Relaxed surfaces of ZnO (F-43m)

Miller indices refer to the conventional cell with roughly a = 4.6 Å. A slab's termination, or an adsorbate's site, needn't be the most stable one. Unless it was free, the lattice is the bulk crystal's, which may come from another functional.

A (110) slab (5 O and 5 Zn atoms), relaxed in r2SCAN:
10
Lattice="3.2191 0 0 0 4.5526 0 0 0 20.3783" pbc="T T F"
O 1.61 1.07 6.975
Zn 0 0.186 7.196
Zn 1.61 2.243 8.541
O 0 3.364 8.577
O 1.61 1.105 10.189
Zn 0 4.519 10.189
Zn 1.61 2.243 11.837
O 0 3.364 11.801
Zn 0 0.186 13.183
O 1.61 1.07 13.404

A (110) slab with OH added as an adsorbate (1 H, 11 O and 10 Zn atoms, net moment 1 μB), relaxed in r2SCAN with the first 12 atoms held:
22
Lattice="3.2191 4.5526 0 -3.2191 4.5526 0 0 0 20.3783" pbc="T T F"
O -1.61 5.622 5.725
O 1.61 5.622 5.725
Zn 0 0.186 5.946
Zn 0 4.739 5.946
O 0 3.364 7.327
Zn -1.61 6.795 7.291
Zn 1.61 6.795 7.291
O 0 7.917 7.327
Zn 0 4.519 8.939
O -1.61 5.657 8.939
O 1.61 5.657 8.939
Zn 0 9.072 8.939
Zn 1.608 2.357 10.482
O -0.051 3.367 10.529
O 0.049 7.92 10.529
Zn 1.609 6.697 10.646
O -1.611 5.851 12.037
O 1.608 5.403 12.138
Zn -3.09 4.569 12.189
Zn -0.131 4.569 12.191
H -1.61 2.628 12.992
O -1.611 3.6 13.125

A (110) slab (10 O and 10 Zn atoms), relaxed in HSE06+D4 with the first 12 atoms held:
20
Lattice="3.2191 4.5526 0 -3.2191 4.5526 0 0 0 20.3783" pbc="T T F"
O -1.61 5.622 5.725
O 1.61 5.622 5.725
Zn 0 0.186 5.946
Zn 0 4.739 5.946
O 0 3.364 7.327
Zn -1.61 6.795 7.291
Zn 1.61 6.795 7.291
O 0 7.917 7.327
Zn 0 4.519 8.939
O -1.61 5.657 8.939
O 1.61 5.657 8.939
Zn 0 9.072 8.939
O 0 3.365 10.549
O 0 7.918 10.549
Zn -1.61 6.798 10.583
Zn 1.61 6.798 10.583
Zn 0 0.18 11.937
Zn 0 4.732 11.937
O -1.61 5.619 12.144
O 1.61 5.619 12.144

A (110) slab with OH added as an adsorbate (1 H, 11 O and 10 Zn atoms, net moment 1 μB), relaxed in HSE06+D4 with the first 12 atoms held:
22
Lattice="3.2191 4.5526 0 -3.2191 4.5526 0 0 0 20.3783" pbc="T T F"
O -1.61 5.622 5.725
O 1.61 5.622 5.725
Zn 0 0.186 5.946
Zn 0 4.739 5.946
O 0 3.364 7.327
Zn -1.61 6.795 7.291
Zn 1.61 6.795 7.291
O 0 7.917 7.327
Zn 0 4.519 8.939
O -1.61 5.657 8.939
O 1.61 5.657 8.939
Zn 0 9.072 8.939
Zn 1.61 2.427 10.371
O -0.073 3.359 10.52
O 0.073 7.912 10.52
Zn 1.61 6.651 10.671
O -1.61 5.76 11.892
Zn -0.078 4.421 12.214
O 1.61 5.334 12.188
Zn 0.078 8.974 12.214
O -1.61 3.534 13.128
H -1.61 2.564 13.15
